Relaxed structures from a DFT study of the fcc Cu(111) / C2/m Al8Mo3(010) junction

They can include metastable forms and reference structures, such as a clean host or a free molecule. Learned potentials proposed many of the starting structures, and made any amorphous part.

The stack (56 Al, 77 Cu and 21 Mo atoms), relaxed in r2SCAN under constraints:
154
Lattice="9.1456 0 0 2.3506 9.7822 0 0 0 35" pbc="T T F"
Cu 4.073 0.44 6.5
Cu 6.507 1.052 6.5
Cu 8.94 1.663 6.5
Cu 2.228 2.275 6.5
Cu 4.661 2.886 6.5
Cu 7.094 3.497 6.5
Cu 9.528 4.109 6.5
Cu 2.815 4.72 6.5
Cu 5.249 5.332 6.5
Cu 7.682 5.943 6.5
Cu 10.115 6.554 6.5
Cu 3.403 7.166 6.5
Cu 5.836 7.777 6.5
Cu 8.27 8.389 6.5
Cu 10.703 9 6.5
Cu 3.991 9.611 6.5
Cu 7.89 0.597 8.556
Cu 1.178 1.208 8.556
Cu 3.611 1.82 8.556
Cu 6.045 2.431 8.556
Cu 8.478 3.042 8.556
Cu 1.766 3.654 8.556
Cu 4.199 4.265 8.556
Cu 6.632 4.877 8.556
Cu 9.066 5.488 8.556
Cu 2.353 6.099 8.556
Cu 4.787 6.711 8.556
Cu 7.22 7.322 8.556
Cu 9.653 7.934 8.556
Cu 2.941 8.545 8.556
Cu 5.374 9.156 8.556
Cu 7.808 9.768 8.556
Cu 0.192 0.138 10.589
Cu 4.999 1.359 10.626
Cu 7.448 1.99 10.615
Cu 0.751 2.571 10.626
Cu 3.168 3.171 10.63
Cu 5.581 3.801 10.618
Cu 8.018 4.428 10.59
Cu 1.312 5.009 10.558
Cu 3.725 5.637 10.582
Cu 6.159 6.261 10.591
Cu 8.595 6.864 10.556
Cu 1.904 7.458 10.573
Cu 4.33 8.084 10.627
Cu 6.757 8.712 10.62
Cu 9.218 9.334 10.567
Cu 2.595 0.733 10.673
Cu 9.974 6.37 12.546
Cu 10.664 8.872 12.538
Cu 6.386 0.929 12.649
Cu 8.865 1.483 12.648
Cu 9.401 3.975 12.609
Cu 2.656 4.568 12.62
Cu 5.069 5.223 12.611
Cu 7.524 5.848 12.629
Cu 8.194 8.277 12.556
Cu 4.556 2.688 12.728
Cu 6.966 3.404 12.667
Cu 3.275 7.02 12.665
Cu 5.737 7.624 12.688
Cu 4.002 0.243 12.814
Cu 2.153 2.054 12.754
Cu 3.945 9.392 12.793
Cu 9.628 7.811 14.401
Cu 7.689 0.365 14.612
Cu 8.452 2.901 14.607
Cu 4.023 4.135 14.63
Cu 1.655 3.489 14.663
Cu 6.341 4.891 14.651
Cu 8.79 5.415 14.71
Cu 2.169 6.055 14.686
Cu 7.068 8.285 14.739
Cu 1.035 0.912 14.841
Cu 6.044 2.346 14.812
Cu 4.528 7.297 14.857
Cu 3.608 1.541 14.97
Al 2.449 8.437 16.139
Al 5.191 9.286 16.28
Al 5.641 0.353 16.414
Al 3.736 5.68 16.542
Al 6.439 6.584 16.483
Al 10.09 4.821 16.7
Mo 9.013 7.429 16.698
Mo 8.243 1.459 16.802
Al 1.902 2.227 16.822
Al 4.701 3.035 16.808
Mo 7.44 3.919 16.817
Al 1.807 6.708 18.342
Al 7.134 8.394 18.328
Al 9.805 9.28 18.346
Al 1.02 0.319 18.369
Mo 3.733 1.05 18.394
Mo 4.468 7.525 18.389
Mo 2.847 4.18 18.505
Al 5.541 4.888 18.486
Al 8.239 5.77 18.467
Al 6.477 2.171 18.638
Al 9.2 3.076 18.682
Al 2.583 8.396 20.246
Al 5.24 9.267 20.225
Al 5.576 0.353 20.265
Mo 8.32 1.06 20.268
Al 2.001 2.186 20.265
Al 4.564 3.054 20.303
Mo 7.381 4.199 20.308
Al 10.138 4.918 20.289
Al 3.669 5.815 20.266
Al 6.332 6.685 20.259
Mo 9.038 7.538 20.275
Al 1.035 0.434 22.08
Mo 3.747 1.078 22.087
Al 6.551 2.215 22.064
Al 9.162 3.056 22.066
Mo 2.815 4.195 22.096
Al 5.527 4.848 22.091
Al 8.249 5.79 22.099
Al 1.75 6.669 22.109
Mo 4.459 7.539 22.094
Al 7.165 8.404 22.105
Al 9.813 9.282 22.089
Al 5.614 0.454 23.91
Mo 8.332 1.089 23.91
Al 1.98 2.228 23.91
Al 4.582 3.057 23.91
Mo 7.376 4.195 23.91
Al 10.095 4.83 23.91
Al 3.672 5.774 23.91
Al 6.321 6.653 23.91
Mo 9.029 7.534 23.91
Al 2.592 8.414 23.91
Al 5.241 9.293 23.91
Al 1.041 0.454 25.729
Mo 3.76 1.089 25.729
Al 6.553 2.228 25.729
Al 9.155 3.057 25.729
Mo 2.803 4.195 25.729
Al 5.522 4.83 25.729
Al 8.245 5.774 25.729
Al 1.749 6.653 25.729
Mo 4.457 7.534 25.729
Al 7.165 8.414 25.729
Al 9.814 9.293 25.729
Al 5.614 0.454 27.547
Mo 8.332 1.089 27.547
Al 1.98 2.228 27.547
Al 4.582 3.057 27.547
Mo 7.376 4.195 27.547
Al 10.095 4.83 27.547
Al 3.672 5.774 27.547
Al 6.321 6.653 27.547
Mo 9.029 7.534 27.547
Al 2.592 8.414 27.547
Al 5.241 9.293 27.547

One of the parted halves (80 Cu atoms), relaxed in r2SCAN with the first 32 atoms held:
80
Lattice="9.1456 0 0 2.3506 9.7822 0 0 0 35" pbc="T T F"
Cu 4.073 0.44 6.5
Cu 6.507 1.052 6.5
Cu 8.94 1.663 6.5
Cu 2.228 2.275 6.5
Cu 4.661 2.886 6.5
Cu 7.094 3.497 6.5
Cu 9.528 4.109 6.5
Cu 2.815 4.72 6.5
Cu 5.249 5.332 6.5
Cu 7.682 5.943 6.5
Cu 10.115 6.554 6.5
Cu 3.403 7.166 6.5
Cu 5.836 7.777 6.5
Cu 8.27 8.389 6.5
Cu 10.703 9 6.5
Cu 3.991 9.611 6.5
Cu 7.89 0.597 8.556
Cu 1.178 1.208 8.556
Cu 3.611 1.82 8.556
Cu 6.045 2.431 8.556
Cu 8.478 3.042 8.556
Cu 1.766 3.654 8.556
Cu 4.199 4.265 8.556
Cu 6.632 4.877 8.556
Cu 9.066 5.488 8.556
Cu 2.353 6.099 8.556
Cu 4.787 6.711 8.556
Cu 7.22 7.322 8.556
Cu 9.653 7.934 8.556
Cu 2.941 8.545 8.556
Cu 5.374 9.156 8.556
Cu 7.808 9.768 8.556
Cu 0.133 0.144 10.604
Cu 2.566 0.755 10.604
Cu 4.999 1.366 10.604
Cu 7.432 1.977 10.604
Cu 0.72 2.589 10.604
Cu 3.153 3.2 10.604
Cu 5.587 3.812 10.603
Cu 8.02 4.424 10.603
Cu 1.308 5.035 10.603
Cu 3.741 5.646 10.604
Cu 6.174 6.258 10.604
Cu 8.607 6.869 10.603
Cu 1.895 7.48 10.604
Cu 4.329 8.092 10.604
Cu 6.762 8.703 10.604
Cu 9.196 9.314 10.604
Cu 3.954 0.301 12.653
Cu 6.388 0.912 12.653
Cu 8.82 1.524 12.653
Cu 2.109 2.135 12.652
Cu 4.541 2.747 12.652
Cu 6.975 3.358 12.652
Cu 9.408 3.969 12.652
Cu 2.696 4.581 12.652
Cu 5.129 5.193 12.652
Cu 7.562 5.804 12.652
Cu 9.995 6.415 12.652
Cu 3.283 7.027 12.653
Cu 5.717 7.639 12.653
Cu 8.151 8.249 12.652
Cu 10.584 8.861 12.654
Cu 3.872 9.472 12.654
Cu 7.772 0.464 14.688
Cu 1.06 1.076 14.686
Cu 3.494 1.687 14.686
Cu 5.927 2.298 14.685
Cu 8.361 2.91 14.685
Cu 1.648 3.521 14.684
Cu 4.082 4.133 14.685
Cu 6.514 4.743 14.685
Cu 8.947 5.356 14.685
Cu 2.235 5.967 14.685
Cu 4.669 6.579 14.685
Cu 7.103 7.189 14.686
Cu 9.535 7.801 14.686
Cu 2.824 8.412 14.687
Cu 5.256 9.024 14.688
Cu 7.689 9.635 14.685

One of the parted halves (56 Al and 21 Mo atoms), relaxed in r2SCAN with the first 33 atoms held:
77
Lattice="9.1456 0 0 2.3506 9.7822 0 0 0 35" pbc="T T F"
Mo 1.075 0.378 24.182
Al 3.794 1.013 24.182
Al 6.517 1.956 24.182
Al 9.166 2.835 24.182
Mo 2.729 3.716 24.182
Al 5.437 4.597 24.182
Al 8.086 5.475 24.182
Al 1.664 6.419 24.182
Mo 4.382 7.054 24.182
Al 7.176 8.192 24.182
Al 9.778 9.022 24.182
Mo 5.648 0.378 26.001
Al 8.367 1.013 26.001
Al 1.945 1.956 26.001
Al 4.594 2.835 26.001
Mo 7.302 3.716 26.001
Al 10.01 4.597 26.001
Al 3.513 5.475 26.001
Al 6.236 6.419 26.001
Mo 8.955 7.054 26.001
Al 2.603 8.192 26.001
Al 5.205 9.022 26.001
Mo 1.075 0.378 27.819
Al 3.794 1.013 27.819
Al 6.517 1.956 27.819
Al 9.166 2.835 27.819
Mo 2.729 3.716 27.819
Al 5.437 4.597 27.819
Al 8.086 5.475 27.819
Al 1.664 6.419 27.819
Mo 4.382 7.054 27.819
Al 7.176 8.192 27.819
Al 9.778 9.022 27.819
Al 9.284 2.761 16.69
Al 5.321 4.67 16.691
Al 6.634 1.905 16.791
Al 7.971 5.526 16.791
Al 3.73 1.042 16.867
Al 1.728 6.39 16.868
Mo 2.729 3.716 16.959
Mo 1.116 0.072 17.085
Mo 4.342 7.358 17.085
Al 6.992 8.195 17.168
Al 9.961 9.018 17.168
Al 4.633 2.864 18.591
Al 9.971 4.567 18.591
Mo 5.676 0.383 18.705
Al 8.402 1.115 18.743
Al 1.931 1.968 18.67
Mo 7.302 3.716 18.698
Al 3.527 5.463 18.67
Al 6.202 6.316 18.743
Mo 8.926 7.049 18.705
Al 2.598 8.161 18.941
Al 5.21 9.053 18.941
Al 3.826 1.109 20.541
Al 6.508 1.981 20.524
Al 9.185 2.872 20.537
Mo 2.729 3.715 20.545
Al 5.418 4.559 20.538
Al 8.096 5.45 20.524
Al 1.632 6.322 20.541
Mo 1.087 0.397 20.57
Mo 4.371 7.035 20.57
Al 7.191 8.178 20.55
Al 9.763 9.036 20.55
Al 2.595 8.186 22.341
Al 5.213 9.028 22.341
Mo 5.655 0.382 22.359
Al 8.369 1.029 22.358
Al 1.95 1.972 22.37
Al 4.591 2.844 22.382
Mo 7.302 3.716 22.364
Al 10.013 4.588 22.382
Al 3.508 5.459 22.37
Al 6.234 6.402 22.358
Mo 8.948 7.049 22.359
